Relaxed structures from a DFT study of interstitial O at the basal ⟨a⟩ edge dislocation in Co (P63/mmc)

They can include metastable forms and reference structures, such as a clean host or a free molecule. Learned potentials proposed many of the starting structures, and made any amorphous part.

The defect in the dipole's cell (Co744O, net moment 1235.1 μB), relaxed in RPBE with the first 504 atoms held:
745
Lattice="39.1538 0 0 0.0682 24.4975 2.1788 0 0 8.7151" pbc="T T T"
Co 9.427 5.296 0.511
Co 12.111 5.293 0.528
Co 4.012 5.225 0.642
Co 6.728 5.303 0.561
Co 14.832 5.261 0.603
Co 38.115 0.956 0.746
Co 1.569 1.085 0.725
Co 4.181 1.202 0.7
Co 14.694 1.227 0.691
Co 6.795 1.272 0.68
Co 9.428 1.291 0.673
Co 12.07 1.279 0.676
Co 30.311 4.782 0.713
Co 32.853 4.818 0.712
Co 35.397 4.888 0.71
Co 20.113 5.01 0.694
Co 37.952 4.985 0.704
Co 1.378 5.101 0.686
Co 17.511 5.135 0.667
Co 35.516 0.841 0.763
Co 5.88 9.446 0.857
Co 10.704 9.447 0.927
Co 8.297 9.457 0.914
Co 13.114 9.45 0.887
Co 8.098 3.301 1.234
Co 10.758 3.294 1.22
Co 2.815 3.167 1.345
Co 16.056 3.208 1.316
Co 5.452 3.277 1.287
Co 13.414 3.287 1.257
Co 34.178 2.823 1.438
Co 36.756 2.914 1.421
Co 0.197 3.033 1.391
Co 26.546 6.84 1.409
Co 29.05 6.818 1.407
Co 31.555 6.834 1.409
Co 24.046 6.899 1.417
Co 34.058 6.886 1.416
Co 21.556 6.989 1.432
Co 36.555 6.968 1.428
Co 39.034 7.077 1.449
Co 29.065 10.918 1.356
Co 31.516 10.929 1.363
Co 33.972 10.98 1.388
Co 21.711 11.099 1.433
Co 36.426 11.074 1.426
Co 36.335 15.195 1.408
Co 19.091 7.109 1.463
Co 2.326 7.209 1.496
Co 16.668 7.256 1.538
Co 19.27 11.233 1.478
Co 38.873 11.199 1.466
Co 2.159 11.333 1.507
Co 16.831 11.371 1.524
Co 38.774 15.333 1.453
Co 2.073 15.455 1.482
Co 4.541 15.55 1.504
Co 7.018 15.61 1.521
Co 9.498 15.634 1.53
Co 11.977 15.621 1.527
Co 14.454 15.571 1.511
Co 4.726 7.351 1.606
Co 4.603 11.448 1.552
Co 7.053 11.51 1.598
Co 9.497 11.519 1.625
Co 11.937 11.513 1.614
Co 14.385 11.471 1.573
Co 7.105 7.394 1.748
Co 14.284 7.38 1.679
Co 9.499 7.357 1.81
Co 11.901 7.366 1.789
Co 8.084 5.301 2.708
Co 10.768 5.293 2.689
Co 13.466 5.29 2.739
Co 31.512 12.983 2.747
Co 2.685 5.163 2.847
Co 16.184 5.202 2.819
Co 5.364 5.279 2.782
Co 24.104 8.946 2.848
Co 26.58 8.887 2.831
Co 29.059 8.865 2.824
Co 31.539 8.88 2.83
Co 34.017 8.931 2.846
Co 33.962 13.03 2.791
Co 36.408 13.135 2.837
Co 36.248 17.255 2.838
Co 36.815 0.895 2.934
Co 0.264 1.021 2.915
Co 2.875 1.147 2.892
Co 5.487 1.244 2.867
Co 16.001 1.18 2.883
Co 8.109 1.286 2.854
Co 10.75 1.288 2.852
Co 13.384 1.26 2.861
Co 31.582 4.795 2.891
Co 34.124 4.849 2.89
Co 36.673 4.933 2.886
Co 0.084 5.042 2.875
Co 18.818 5.07 2.862
Co 21.639 9.041 2.872
Co 36.488 9.019 2.867
Co 38.945 9.135 2.894
Co 19.189 9.169 2.905
Co 2.234 9.27 2.934
Co 38.848 13.268 2.879
Co 2.138 13.397 2.919
Co 16.854 13.429 2.932
Co 38.682 17.392 2.898
Co 2 17.507 2.923
Co 4.494 17.596 2.936
Co 14.507 17.618 2.94
Co 6.996 17.656 2.944
Co 9.501 17.681 2.947
Co 12.005 17.668 2.946
Co 1.774 21.559 2.94
Co 4.356 21.657 2.92
Co 6.929 21.723 2.91
Co 12.077 21.736 2.91
Co 14.652 21.68 2.919
Co 9.502 21.751 2.907
Co 34.22 0.796 2.95
Co 16.754 9.315 2.956
Co 4.665 9.403 2.997
Co 14.325 9.43 3.032
Co 4.591 13.5 2.958
Co 14.402 13.522 2.971
Co 7.047 13.562 2.987
Co 9.499 13.581 2.998
Co 11.949 13.57 2.994
Co 35.703 21.3 3.024
Co 38.328 21.434 2.974
Co 9.501 9.449 3.107
Co 7.091 9.462 3.068
Co 11.908 9.45 3.091
Co 6.774 3.299 3.437
Co 9.428 3.297 3.399
Co 12.088 3.293 3.412
Co 1.503 3.099 3.549
Co 17.375 3.14 3.523
Co 4.133 3.23 3.496
Co 14.736 3.26 3.465
Co 27.841 10.923 3.537
Co 30.29 10.92 3.536
Co 32.892 2.789 3.622
Co 35.466 2.864 3.609
Co 38.051 2.971 3.586
Co 27.798 6.824 3.586
Co 30.302 6.821 3.586
Co 22.799 6.94 3.602
Co 25.295 6.865 3.591
Co 32.807 6.855 3.591
Co 35.308 6.923 3.6
Co 20.319 7.046 3.622
Co 37.798 7.02 3.615
Co 1.109 7.141 3.646
Co 32.744 10.949 3.552
Co 35.2 11.022 3.585
Co 37.65 11.134 3.625
Co 20.49 11.164 3.634
Co 35.12 15.127 3.555
Co 37.553 15.265 3.612
Co 0.845 15.397 3.647
Co 3.142 19.59 3.646
Co 5.689 19.667 3.643
Co 8.231 19.712 3.642
Co 10.772 19.718 3.642
Co 13.314 19.685 3.644
Co 36.955 23.383 3.635
Co 0.411 23.512 3.613
Co 3.012 23.633 3.595
Co 5.606 23.722 3.579
Co 13.402 23.739 3.573
Co 8.2 23.768 3.565
Co 10.802 23.773 3.561
Co 17.873 7.18 3.671
Co 3.531 7.281 3.721
Co 0.939 11.266 3.665
Co 18.051 11.304 3.68
Co 3.38 11.396 3.708
Co 15.61 11.429 3.727
Co 3.305 15.506 3.672
Co 15.69 15.533 3.68
Co 5.779 15.585 3.692
Co 8.258 15.627 3.706
Co 10.738 15.632 3.709
Co 13.216 15.601 3.699
Co 37.147 19.369 3.677
Co 0.583 19.487 3.654
Co 15.473 7.331 3.782
Co 5.828 11.487 3.755
Co 8.277 11.519 3.794
Co 10.717 11.517 3.803
Co 13.16 11.499 3.775
Co 5.916 7.396 3.861
Co 13.095 7.382 3.925
Co 8.299 7.373 3.97
Co 10.701 7.354 3.988
Co 6.728 5.302 4.919
Co 9.427 5.296 4.868
Co 12.111 5.294 4.886
Co 32.736 12.999 4.946
Co 14.694 1.227 5.049
Co 6.795 1.272 5.037
Co 9.428 1.291 5.031
Co 12.07 1.279 5.034
Co 1.378 5.101 5.043
Co 17.511 5.135 5.024
Co 4.011 5.226 4.999
Co 14.831 5.261 4.96
Co 25.342 8.911 5.017
Co 27.82 8.871 5.004
Co 30.299 8.868 5.004
Co 32.779 8.901 5.016
Co 22.87 8.989 5.038
Co 35.254 8.971 5.035
Co 35.186 13.076 4.993
Co 37.628 13.2 5.037
Co 35.048 17.182 4.961
Co 35.516 0.841 5.121
Co 38.115 0.956 5.104
Co 1.569 1.085 5.083
Co 4.181 1.202 5.058
Co 30.311 4.782 5.07
Co 32.853 4.818 5.07
Co 35.397 4.888 5.068
Co 20.113 5.01 5.052
Co 37.952 4.985 5.061
Co 20.412 9.102 5.065
Co 37.719 9.074 5.058
Co 1.014 9.201 5.09
Co 17.97 9.241 5.106
Co 3.45 9.34 5.14
Co 0.915 13.334 5.078
Co 18.077 13.368 5.088
Co 3.363 13.453 5.117
Co 15.628 13.481 5.131
Co 37.459 17.326 5.054
Co 0.76 17.452 5.092
Co 3.245 17.555 5.109
Co 5.744 17.63 5.119
Co 13.257 17.647 5.123
Co 8.248 17.673 5.125
Co 10.753 17.679 5.126
Co 0.477 21.499 5.134
Co 3.067 21.612 5.108
Co 5.642 21.695 5.093
Co 8.215 21.742 5.087
Co 10.789 21.749 5.087
Co 13.364 21.713 5.092
Co 5.88 9.446 5.214
Co 15.539 9.382 5.171
Co 13.114 9.45 5.245
Co 5.819 13.536 5.153
Co 8.274 13.576 5.174
Co 10.724 13.579 5.176
Co 13.175 13.552 5.164
Co 37.018 21.367 5.176
Co 10.704 9.447 5.285
Co 8.297 9.457 5.272
Co 5.452 3.278 5.645
Co 8.099 3.301 5.591
Co 10.759 3.294 5.577
Co 13.414 3.287 5.615
Co 0.197 3.033 5.748
Co 2.815 3.167 5.703
Co 16.056 3.208 5.674
Co 29.065 10.918 5.714
Co 31.516 10.929 5.72
Co 33.972 10.98 5.746
Co 33.904 15.072 5.696
Co 6.902 23.75 5.75
Co 9.5 23.775 5.739
Co 12.103 23.761 5.744
Co 34.178 2.823 5.795
Co 36.756 2.914 5.778
Co 26.546 6.84 5.767
Co 29.05 6.818 5.765
Co 31.555 6.834 5.767
Co 24.046 6.899 5.774
Co 34.058 6.886 5.774
Co 21.556 6.989 5.789
Co 36.555 6.968 5.786
Co 19.091 7.109 5.82
Co 39.034 7.077 5.806
Co 21.711 11.099 5.791
Co 36.426 11.074 5.784
Co 19.27 11.233 5.835
Co 38.873 11.199 5.823
Co 36.335 15.195 5.766
Co 38.774 15.333 5.81
Co 2.073 15.455 5.839
Co 38.447 19.429 5.842
Co 1.865 19.542 5.828
Co 4.416 19.633 5.823
Co 6.96 19.694 5.821
Co 9.501 19.72 5.82
Co 12.043 19.706 5.822
Co 14.587 19.655 5.824
Co 35.649 23.324 5.827
Co 38.261 23.447 5.803
Co 1.712 23.575 5.783
Co 4.309 23.683 5.766
Co 14.7 23.706 5.76
Co 2.326 7.209 5.854
Co 16.668 7.256 5.895
Co 2.159 11.333 5.865
Co 4.603 11.448 5.91
Co 16.831 11.371 5.882
Co 14.385 11.471 5.93
Co 4.541 15.55 5.861
Co 7.018 15.61 5.879
Co 9.498 15.634 5.888
Co 11.977 15.621 5.884
Co 14.454 15.571 5.869
Co 35.831 19.305 5.878
Co 4.726 7.352 5.964
Co 14.284 7.38 6.036
Co 7.053 11.51 5.956
Co 9.497 11.519 5.982
Co 11.937 11.513 5.972
Co 7.105 7.393 6.106
Co 11.901 7.366 6.147
Co 9.498 7.357 6.167
Co 10.768 5.293 7.047
Co 5.364 5.28 7.14
Co 8.084 5.301 7.065
Co 13.467 5.29 7.097
Co 31.512 12.983 7.104
Co 33.962 13.03 7.148
Co 2.875 1.147 7.249
Co 5.487 1.244 7.225
Co 16.001 1.18 7.24
Co 8.109 1.286 7.211
Co 10.75 1.288 7.21
Co 13.385 1.26 7.218
Co 31.582 4.795 7.249
Co 34.124 4.849 7.248
Co 36.673 4.933 7.244
Co 0.084 5.042 7.233
Co 18.818 5.07 7.22
Co 2.685 5.163 7.205
Co 16.184 5.202 7.176
Co 24.104 8.946 7.205
Co 26.58 8.887 7.188
Co 29.059 8.865 7.181
Co 31.539 8.88 7.188
Co 34.017 8.931 7.204
Co 21.639 9.041 7.229
Co 36.488 9.019 7.225
Co 36.408 13.135 7.194
Co 38.848 13.268 7.237
Co 36.248 17.255 7.195
Co 34.22 0.796 7.308
Co 36.815 0.895 7.292
Co 0.264 1.021 7.273
Co 38.945 9.135 7.252
Co 19.189 9.169 7.262
Co 2.234 9.27 7.291
Co 16.754 9.314 7.314
Co 2.138 13.397 7.276
Co 16.854 13.429 7.289
Co 4.591 13.5 7.315
Co 14.402 13.522 7.328
Co 7.047 13.562 7.345
Co 38.682 17.392 7.256
Co 2 17.507 7.28
Co 4.494 17.596 7.293
Co 14.507 17.618 7.297
Co 6.996 17.656 7.302
Co 9.501 17.681 7.305
Co 12.005 17.668 7.304
Co 38.328 21.434 7.332
Co 1.774 21.558 7.298
Co 4.356 21.658 7.278
Co 6.929 21.723 7.268
Co 12.077 21.736 7.267
Co 14.652 21.68 7.276
Co 9.502 21.751 7.265
Co 4.665 9.403 7.354
Co 14.325 9.43 7.389
Co 7.091 9.461 7.426
Co 11.908 9.45 7.449
Co 9.499 13.581 7.356
Co 11.949 13.57 7.351
Co 35.703 21.3 7.382
Co 9.501 9.449 7.464
Co 6.773 3.299 7.794
Co 9.428 3.296 7.756
Co 12.088 3.293 7.769
Co 14.736 3.26 7.823
Co 38.051 2.971 7.944
Co 1.503 3.099 7.906
Co 17.375 3.14 7.881
Co 4.133 3.23 7.853
Co 27.798 6.824 7.944
Co 30.302 6.821 7.944
Co 25.295 6.865 7.948
Co 32.807 6.855 7.948
Co 27.841 10.923 7.894
Co 30.29 10.92 7.894
Co 32.744 10.949 7.909
Co 35.2 11.022 7.943
Co 35.12 15.127 7.912
Co 5.605 23.722 7.937
Co 13.402 23.739 7.93
Co 8.2 23.768 7.922
Co 10.802 23.773 7.919
Co 32.892 2.789 7.979
Co 35.466 2.864 7.967
Co 22.799 6.94 7.959
Co 35.308 6.923 7.958
Co 20.319 7.046 7.98
Co 37.798 7.02 7.973
Co 1.109 7.141 8.003
Co 17.873 7.18 8.028
Co 37.65 11.134 7.982
Co 20.49 11.164 7.992
Co 0.939 11.266 8.022
Co 18.051 11.304 8.037
Co 37.553 15.265 7.969
Co 0.845 15.397 8.005
Co 3.305 15.506 8.03
Co 15.69 15.532 8.037
Co 5.779 15.585 8.049
Co 37.147 19.368 8.035
Co 0.583 19.487 8.012
Co 3.142 19.59 8.003
Co 5.689 19.667 8
Co 8.231 19.712 7.999
Co 10.772 19.718 8
Co 13.314 19.685 8.001
Co 36.955 23.383 7.993
Co 0.411 23.512 7.971
Co 3.012 23.633 7.953
Co 3.531 7.281 8.078
Co 15.473 7.33 8.139
Co 3.38 11.396 8.066
Co 15.61 11.429 8.085
Co 5.828 11.487 8.112
Co 13.16 11.5 8.132
Co 8.258 15.627 8.063
Co 10.738 15.632 8.067
Co 13.216 15.601 8.056
Co 5.916 7.397 8.218
Co 8.276 11.519 8.152
Co 10.717 11.517 8.16
Co 8.298 7.372 8.327
Co 10.701 7.354 8.346
Co 13.095 7.382 8.282
Co 32.736 12.999 9.303
Co 35.186 13.076 9.35
Co 35.048 17.182 9.318
Co 25.342 8.911 9.374
Co 27.82 8.871 9.362
Co 30.299 8.868 9.361
Co 32.779 8.901 9.373
Co 22.87 8.989 9.395
Co 35.254 8.971 9.392
Co 20.412 9.102 9.423
Co 37.719 9.074 9.416
Co 1.014 9.201 9.448
Co 37.628 13.2 9.395
Co 0.915 13.334 9.435
Co 18.077 13.368 9.446
Co 37.459 17.326 9.411
Co 0.76 17.452 9.449
Co 5.642 21.695 9.45
Co 8.215 21.742 9.444
Co 10.789 21.749 9.444
Co 13.364 21.713 9.449
Co 17.97 9.241 9.464
Co 3.45 9.34 9.498
Co 15.539 9.382 9.529
Co 3.363 13.453 9.475
Co 5.819 13.536 9.511
Co 15.628 13.481 9.489
Co 8.274 13.576 9.531
Co 10.724 13.579 9.534
Co 13.175 13.551 9.521
Co 3.245 17.555 9.466
Co 5.744 17.63 9.477
Co 13.257 17.647 9.48
Co 8.248 17.673 9.482
Co 10.753 17.679 9.484
Co 37.018 21.367 9.533
Co 0.477 21.499 9.492
Co 3.066 21.612 9.465
Co 33.904 15.072 10.053
Co 1.712 23.575 10.14
Co 4.309 23.683 10.124
Co 6.902 23.75 10.108
Co 14.7 23.706 10.117
Co 9.5 23.776 10.097
Co 12.103 23.761 10.102
Co 35.831 19.305 10.236
Co 38.447 19.429 10.2
Co 1.865 19.542 10.185
Co 4.416 19.632 10.18
Co 6.96 19.694 10.178
Co 9.501 19.72 10.178
Co 12.043 19.706 10.179
Co 14.587 19.655 10.181
Co 35.649 23.324 10.184
Co 38.261 23.447 10.16
Co 19.911 0.999 0.739
Co 17.303 1.127 0.716
Co 25.227 4.821 0.706
Co 27.769 4.781 0.71
Co 22.68 4.901 0.704
Co 25.129 0.739 0.776
Co 27.737 0.731 0.795
Co 30.341 0.736 0.792
Co 32.93 0.767 0.778
Co 22.522 0.866 0.763
Co 24.249 15.099 1.343
Co 23.885 2.829 1.428
Co 26.455 2.763 1.441
Co 29.034 2.751 1.444
Co 31.609 2.77 1.446
Co 21.295 2.943 1.404
Co 18.686 3.074 1.369
Co 26.614 10.935 1.364
Co 24.16 10.996 1.392
Co 21.821 15.23 1.411
Co 19.378 15.36 1.458
Co 16.923 15.48 1.488
Co 29.091 17.119 2.548
Co 26.689 17.11 2.581
Co 31.485 17.098 2.594
Co 26.628 12.985 2.748
Co 29.07 12.974 2.729
Co 33.859 17.118 2.717
Co 24.312 17.154 2.724
Co 24.178 13.048 2.792
Co 21.736 13.164 2.841
Co 21.908 17.277 2.85
Co 21.213 0.933 2.928
Co 18.607 1.062 2.906
Co 26.498 4.799 2.887
Co 29.04 4.779 2.891
Co 23.955 4.859 2.884
Co 21.399 4.955 2.88
Co 19.298 13.299 2.887
Co 19.468 17.415 2.9
Co 16.995 17.529 2.924
Co 17.208 21.59 2.928
Co 26.433 0.741 2.968
Co 29.042 0.731 2.973
Co 31.636 0.744 2.965
Co 23.825 0.807 2.951
Co 22.375 21.332 3.021
Co 19.779 21.471 2.951
Co 27.843 21.195 3.143
Co 30.471 21.196 3.109
Co 33.09 21.208 3.069
Co 27.872 15.038 3.431
Co 30.279 15.034 3.436
Co 25.46 15.048 3.483
Co 32.693 15.038 3.484
Co 25.118 21.171 3.456
Co 25.17 2.796 3.616
Co 27.746 2.753 3.621
Co 30.322 2.756 3.625
Co 22.59 2.883 3.595
Co 19.992 3.006 3.568
Co 22.935 11.044 3.591
Co 25.387 10.959 3.554
Co 23.034 15.153 3.56
Co 20.599 15.292 3.616
Co 15.85 19.612 3.647
Co 21.17 23.423 3.626
Co 18.576 23.553 3.608
Co 15.989 23.666 3.59
Co 18.152 15.424 3.653
Co 23.54 19.242 3.717
Co 34.507 19.243 3.729
Co 20.947 19.39 3.66
Co 18.389 19.513 3.651
Co 26.516 23.232 3.688
Co 29.139 23.215 3.684
Co 31.753 23.224 3.684
Co 23.776 23.3 3.664
Co 34.353 23.279 3.663
Co 26.52 19.167 3.84
Co 29.154 19.183 3.845
Co 31.814 19.186 3.807
Co 27.892 17.118 4.728
Co 30.291 17.119 4.739
Co 25.501 17.101 4.816
Co 32.672 17.091 4.827
Co 25.403 13.006 4.947
Co 27.851 12.975 4.913
Co 30.29 12.973 4.913
Co 22.957 13.099 4.997
Co 20.518 13.23 5.044
Co 23.116 17.199 4.979
Co 30.339 0.73 5.149
Co 25.129 0.756 5.126
Co 32.93 0.766 5.136
Co 22.517 0.87 5.119
Co 19.911 0.994 5.096
Co 17.302 1.126 5.073
Co 25.227 4.822 5.065
Co 27.768 4.782 5.069
Co 22.681 4.902 5.062
Co 20.693 17.351 5.058
Co 18.235 17.477 5.093
Co 15.752 17.576 5.112
Co 21.061 21.403 5.135
Co 18.49 21.533 5.114
Co 15.926 21.64 5.099
Co 27.738 0.729 5.152
Co 34.399 21.244 5.223
Co 29.169 21.196 5.277
Co 31.782 21.194 5.271
Co 23.66 21.267 5.294
Co 26.531 21.195 5.37
Co 26.668 15.031 5.629
Co 29.076 15.041 5.607
Co 31.483 15.03 5.634
Co 18.686 3.073 5.726
Co 26.614 10.934 5.722
Co 24.249 15.09 5.703
Co 23.884 2.827 5.787
Co 26.456 2.762 5.799
Co 29.034 2.751 5.802
Co 31.608 2.77 5.803
Co 21.293 2.944 5.762
Co 24.161 10.996 5.751
Co 21.816 15.221 5.771
Co 19.377 15.362 5.816
Co 16.923 15.481 5.846
Co 22.243 19.319 5.847
Co 19.667 19.455 5.832
Co 17.119 19.567 5.827
Co 25.14 23.224 5.802
Co 22.471 23.365 5.81
Co 19.873 23.488 5.795
Co 17.283 23.612 5.779
Co 24.997 19.24 5.873
Co 33.159 19.199 5.949
Co 27.825 23.22 5.852
Co 30.445 23.213 5.866
Co 33.052 23.243 5.854
Co 27.817 19.179 6.012
Co 30.469 19.188 6.017
Co 26.704 17.097 6.932
Co 29.097 17.134 6.906
Co 31.487 17.1 6.95
Co 26.627 12.988 7.106
Co 29.07 12.974 7.087
Co 33.86 17.117 7.075
Co 24.329 17.157 7.071
Co 26.497 4.795 7.246
Co 29.039 4.778 7.249
Co 23.956 4.855 7.243
Co 21.4 4.954 7.238
Co 24.179 13.05 7.151
Co 21.738 13.164 7.2
Co 19.299 13.3 7.245
Co 21.915 17.281 7.205
Co 26.424 0.708 7.322
Co 29.041 0.733 7.331
Co 31.637 0.747 7.32
Co 23.834 0.775 7.306
Co 21.214 0.936 7.286
Co 18.607 1.064 7.262
Co 19.472 17.421 7.258
Co 16.996 17.53 7.281
Co 22.32 21.335 7.319
Co 19.77 21.471 7.302
Co 17.206 21.59 7.284
Co 25.087 21.219 7.408
Co 27.888 21.203 7.426
Co 33.09 21.207 7.427
Co 30.474 21.195 7.461
Co 27.875 15.04 7.791
Co 30.28 15.037 7.793
Co 32.694 15.038 7.842
Co 25.46 15.056 7.844
Co 19.992 3.007 7.925
Co 22.935 11.044 7.949
Co 25.388 10.96 7.913
Co 23.037 15.163 7.917
Co 15.989 23.666 7.948
Co 27.742 2.748 7.978
Co 25.17 2.785 7.972
Co 30.322 2.757 7.982
Co 22.594 2.877 7.952
Co 20.6 15.293 7.974
Co 18.153 15.425 8.01
Co 23.601 19.259 8.007
Co 20.959 19.39 8.019
Co 18.392 19.513 8.008
Co 15.85 19.612 8.004
Co 26.475 23.218 7.983
Co 29.13 23.215 8.046
Co 31.75 23.223 8.04
Co 23.803 23.298 7.958
Co 34.352 23.278 8.02
Co 21.175 23.425 7.985
Co 18.577 23.553 7.966
Co 26.382 19.18 8.085
Co 34.507 19.243 8.086
Co 29.117 19.195 8.21
Co 31.8 19.187 8.165
Co 27.888 17.124 9.085
Co 30.288 17.12 9.096
Co 25.509 17.133 9.183
Co 32.67 17.094 9.184
Co 25.402 13.012 9.306
Co 27.849 12.976 9.271
Co 30.29 12.973 9.27
Co 23.124 17.232 9.33
Co 22.957 13.104 9.354
Co 20.518 13.231 9.402
Co 20.694 17.35 9.415
Co 18.235 17.475 9.449
Co 23.435 21.277 9.405
Co 15.751 17.575 9.469
Co 26.769 21.165 9.486
Co 21.019 21.406 9.503
Co 18.48 21.534 9.473
Co 15.924 21.64 9.457
Co 31.788 21.195 9.628
Co 34.401 21.245 9.58
Co 29.206 21.199 9.656
Co 26.669 15.038 9.988
Co 29.076 15.04 9.962
Co 31.483 15.031 9.991
Co 17.281 23.614 10.136
Co 22.232 19.317 10.218
Co 19.661 19.45 10.193
Co 17.117 19.565 10.184
Co 25.144 23.228 10.2
Co 27.833 23.223 10.225
Co 30.451 23.221 10.227
Co 33.054 23.245 10.211
Co 22.46 23.369 10.179
Co 19.868 23.494 10.157
Co 24.968 19.214 10.285
Co 33.161 19.201 10.304
O 25.083 21.212 10.29
Co 27.83 19.168 10.395
Co 30.476 19.183 10.373
